Relaxed surfaces of Cr2SiO5 (P-1)

Miller indices refer to the conventional cell with roughly a = 5.7 Å, b = 7.3 Å, c = 8.1 Å, alpha = 74.0°, beta = 90.0°, gamma = 78.9°. A slab's termination, or an adsorbate's site, needn't be the most stable one. Unless it was free, the lattice is the bulk crystal's, which may come from another functional.

A (001) slab (16 Cr, 40 O and 8 Si atoms), relaxed in r2SCAN:
64
Lattice="5.7219 0 0 1.3903 7.192 0 0 0 29.061" pbc="T T F"
O 0.764 3.246 7.238
O 3.533 3.216 7.186
Cr 5.043 2.163 7.702
O 0.52 0.507 7.765
Si 2.168 3.533 7.968
O 3.621 0.624 8.149
O 2.11 5.176 8.357
Cr 3.394 6.639 8.403
Cr 6.385 6.48 8.492
O 4.839 5.334 8.93
O 2.186 2.714 9.433
O 4.859 2.732 9.545
Cr 3.498 1.363 9.964
O 1.953 0.095 10.199
Si 4.849 4.264 10.158
O 5.008 0.07 10.26
Si 0.635 0.312 11.15
O 3.53 4.474 11.11
O 6.192 4.499 11.065
Cr 1.99 3.219 11.295
O 0.656 1.819 11.769
O 3.339 1.847 11.866
O 2.025 6.444 12.391
O 4.789 6.567 12.794
Cr 6.266 5.275 12.934
Cr 3.412 5.154 12.965
O 1.872 3.867 13.124
Si 3.384 0.954 13.243
O 4.921 3.979 13.518
Cr 0.523 2.445 13.639
O 2.067 1.297 14.15
O 4.732 1.256 14.121
O 3.315 5.552 14.911
O 6.373 5.593 14.94
Cr 4.859 4.404 15.422
O 6.184 2.87 15.543
Si 1.998 5.895 15.818
O 3.511 2.982 15.937
Cr 4.839 1.574 16.127
Cr 1.97 1.694 16.096
O 0.593 0.282 16.267
O 3.358 0.405 16.67
O 2.043 5.001 17.195
O 4.727 5.03 17.292
Cr 3.393 3.63 17.766
Si 4.748 6.537 17.911
O 4.912 2.349 17.996
O 1.853 2.375 17.951
O 6.096 6.779 18.801
Si 0.534 2.585 18.903
O 3.43 6.754 18.862
Cr 1.885 5.486 19.097
O 6.246 4.116 19.516
O 3.197 4.134 19.628
O 0.544 1.515 20.131
Cr 4.72 0.368 20.569
Cr 1.989 0.209 20.658
O 3.273 1.673 20.704
O 1.762 6.225 20.912
Si 3.215 3.316 21.093
O 4.863 6.342 21.296
Cr 6.062 4.686 21.359
O 4.619 3.603 21.823
O 1.85 3.633 21.875

A (010) slab (16 Cr, 40 O and 8 Si atoms), relaxed in r2SCAN:
64
Lattice="5.7219 0 0 0.1131 8.0971 0 0 0 26.6946" pbc="T T F"
O 5.01 0.968 7.203
O 2.15 1.057 7.207
O 5.076 4.735 7.283
O 2.2 5.386 7.284
Cr 5.048 2.834 7.391
Cr 2.231 7.287 7.391
O 0.889 3.063 8.404
O 3.474 3.068 8.376
O 0.666 7.059 8.4
O 3.805 7.056 8.378
Si 2.184 2.057 8.453
Cr 3.639 5.061 8.539
Si 5.095 8.067 8.452
Cr 0.776 5.06 8.564
O 4.976 0.821 9.851
O 2.198 1.213 9.855
O 5.049 4.807 9.93
O 2.224 5.309 9.924
Cr 0.724 1.012 11.144
Cr 3.587 1.007 11.259
Si 5.011 3.957 11.318
Si 2.251 6.178 11.299
O 0.63 3.015 11.378
O 3.688 2.987 11.397
O 0.912 7.115 11.355
O 3.581 7.136 11.373
O 5.116 0.797 12.545
O 2.079 1.21 12.538
Cr 2.142 3.162 12.644
O 4.962 5.01 12.579
O 2.28 5.136 12.569
Cr 5.121 6.963 12.648
Cr 3.608 5.176 14.047
Cr 0.751 0.88 14.051
O 0.727 7.003 14.126
O 3.766 7.128 14.116
O 0.815 2.831 14.157
O 3.499 3.244 14.15
O 2.264 1.027 15.317
O 4.927 1.054 15.298
O 2.094 5.024 15.34
O 5.147 5.002 15.322
Si 3.604 0.084 15.377
Cr 5.029 3.034 15.436
Si 0.756 5.961 15.396
Cr 2.169 3.029 15.55
O 0.696 2.828 16.839
O 3.639 3.221 16.844
O 0.783 6.83 16.771
O 3.68 7.332 16.765
Cr 2.231 7.078 18.131
Si 0.709 1.985 18.242
Si 3.634 4.071 18.243
Cr 5.09 7.078 18.155
O 2.004 0.979 18.291
O 5.142 0.974 18.319
O 2.341 5.08 18.295
O 4.924 5.083 18.317
Cr 3.568 1.207 19.304
Cr 0.776 4.852 19.303
O 0.807 6.753 19.411
O 3.652 7.404 19.411
O 0.743 2.985 19.488
O 3.605 3.074 19.492

A (1-10) slab (24 Cr, 60 O and 12 Si atoms), relaxed in r2SCAN:
96
Lattice="8.0979 0 0 -1.9282 9.9292 0 0 0 26.2027" pbc="T T F"
O 6.877 0.246 7.706
O 6.8 4.341 7.774
O 0.998 2.195 8.13
O 3.096 3.894 8.107
O -0.937 7.545 8.138
Cr 1.081 7.817 8.114
O 1.262 9.695 8.138
Cr 7.258 1.967 8.201
Cr 4.927 4.033 8.24
O 0.73 5.863 8.205
O 3.131 7.902 8.217
Cr 5.169 0.028 8.251
O 5.256 2.075 8.262
Si -1 5.856 8.296
O 5.131 6.006 8.33
Si 2.096 2.981 8.97
Si 4.092 6.986 9.161
O 3.019 1.962 9.927
Cr 2.871 0.01 10.031
O 0.863 7.882 9.984
O 7.02 1.803 10.135
O 1.285 3.948 10.078
O 5.277 3.976 10.141
O -0.958 5.844 10.096
Cr 1.174 5.878 10.089
O 3.105 6.091 10.143
Cr -1.077 7.967 10.095
O 4.803 0.102 10.18
Cr 4.995 2.038 10.196
O 5.078 7.853 10.154
O -1.056 9.89 10.175
Si -0.142 0.872 11.093
Si 6.17 4.899 11.128
Cr 1.058 3.751 11.983
O 5.192 5.87 11.981
O 5.062 9.828 11.991
O 0.781 1.809 12.074
O 7.137 4.022 12.071
O 1.252 5.704 12.076
Cr 3.193 5.834 12.127
Cr 5.21 7.859 12.137
O -0.927 7.975 12.081
O 1.113 9.691 12.08
O 4.825 1.889 12.164
Cr 3.078 9.854 12.154
O 3.056 3.862 12.265
O 3.286 7.849 12.278
Si 0.14 8.806 13.028
Si 3.942 2.828 13.175
O 0.796 3.785 13.925
O 1.026 7.772 13.938
Cr 1.004 1.78 14.05
O -0.743 9.745 14.04
O 2.969 1.943 14.124
O 5.009 3.659 14.122
Cr 6.97 3.775 14.066
Cr 0.888 5.8 14.075
O 2.83 5.93 14.126
O 5.043 7.612 14.132
O 3.301 9.825 14.13
O 7.118 1.806 14.213
O -1.11 5.764 14.222
Cr 3.024 7.882 14.22
Si 6.153 0.833 15.111
Si 6.01 6.736 15.075
O 1.208 1.602 16.024
O 5.138 1.744 16.029
O 7.102 3.781 16.049
Cr -0.913 9.595 16.007
Cr 5.159 3.667 16.108
O 0.977 5.543 16.06
Cr 2.908 5.756 16.114
O 5.04 5.79 16.107
O -1.195 7.658 16.062
O 2.797 7.686 16.125
O 5.161 9.831 16.069
Cr 3.14 1.695 16.173
O 3.22 3.752 16.219
O 1.064 9.672 16.277
Si -0.01 4.648 17.042
Si 1.986 8.653 17.233
O -1.049 5.627 17.873
Si 5.082 5.779 17.906
O -1.173 9.559 17.941
Cr 0.842 1.677 17.953
O 0.952 3.732 17.986
O 3.352 5.771 17.998
Cr -0.844 7.6 17.964
Cr 4.923 9.667 18.003
O 2.82 1.939 18.066
Cr 3.001 3.817 18.09
O 5.019 4.089 18.066
O 0.987 7.74 18.096
O 3.085 9.439 18.074
O 5.38 7.292 18.43
O 7.232 1.459 18.499

A (101) slab (24 Cr, 60 O and 12 Si atoms), relaxed in r2SCAN:
96
Lattice="7.3251 0 0 1.134 9.9158 0 0 0 28.7492" pbc="T T F"
O 1.632 2.06 7.27
O 6.26 2.456 7.856
Cr 3.047 0.941 8.041
Cr 2.132 3.587 8.326
O 5.255 4.907 8.336
O 5.615 9.712 8.339
Cr 0.314 1.367 8.488
O 3.771 2.687 8.476
Si 5.29 3.338 8.751
O 1.716 0.088 8.913
O 2.319 5.284 9.008
Cr 5.695 6.331 9.398
O 1.072 2.731 9.643
O 1.58 7.745 9.636
O 6.602 0.269 9.823
Si 6.199 9.613 9.836
O 7.313 5.633 10.051
Si 1.557 6.227 10.071
O 6.038 8.057 10.348
O 5.614 3.206 10.366
Cr 2.03 9.319 10.552
O 4.184 0.637 10.884
O 4.833 5.811 10.991
Si 1.522 2.594 11.225
O 3.005 3.275 11.322
Cr 6.372 4.673 11.491
O 3.604 8.433 11.529
O 1.558 1.028 11.609
O 2.113 6.044 11.621
Cr 4.643 2.275 11.852
O 0.477 3.481 12.106
Cr 5.251 7.412 12.058
Cr 3.557 4.9 12.304
O 1.039 8.825 12.253
Cr 3.084 0.086 12.478
O 6.162 1.34 12.738
O 6.696 6.226 12.745
O 5.233 3.847 12.822
Cr 2.447 7.616 12.866
O 5.853 9.019 13.019
Si 7.348 9.683 13.2
O 3.54 1.739 13.445
O 3.982 6.486 13.359
Cr 6.795 2.931 13.718
O 2.742 4.228 13.971
O 3.243 9.113 13.985
Si 7.252 6.13 14.277
O 1.471 6.679 14.304
O 1.121 2.121 14.446
Si 2.665 2.67 14.473
O 7.175 4.572 14.779
O 7.808 9.602 14.765
Cr 3.122 5.869 15.032
O 6.377 7.061 15.305
O 5.935 2.314 15.391
Si 3.703 9.032 15.55
O 5.198 9.697 15.73
Cr 0.145 1.184 15.884
O 4.684 4.953 15.927
O 3.221 2.574 16.005
O 3.755 7.46 16.012
Cr 6.833 8.713 16.272
Cr 6.36 3.9 16.445
O 2.686 9.89 16.497
O 2.115 5.319 16.644
Cr 4.666 1.388 16.691
Cr 5.274 6.525 16.898
O 0.48 2.756 17.129
O 1.034 7.772 17.141
O 6.313 0.367 17.22
Cr 3.545 4.127 17.259
O 6.912 5.525 17.427
Si 1.07 6.206 17.525
O 5.084 2.989 17.758
O 5.733 8.163 17.866
Cr 1.695 9.396 18.198
O 3.879 0.743 18.401
O 4.303 5.594 18.383
Si 1.035 2.573 18.679
O 2.605 3.167 18.698
O 3.315 8.531 18.926
Si 4.852 9.102 18.914
O 1.012 1.055 19.114
O 1.519 6.069 19.107
Cr 4.222 2.469 19.352
O 7.599 3.516 19.742
O 8.201 8.712 19.837
Si 4.627 5.462 19.998
O 6.146 6.114 20.274
Cr 2.278 7.433 20.261
O 4.663 3.893 20.413
Cr 7.785 5.213 20.423
O 5.435 9.003 20.411
Cr 6.87 7.86 20.709
O 3.656 6.343 20.894
O 0.959 6.74 21.48
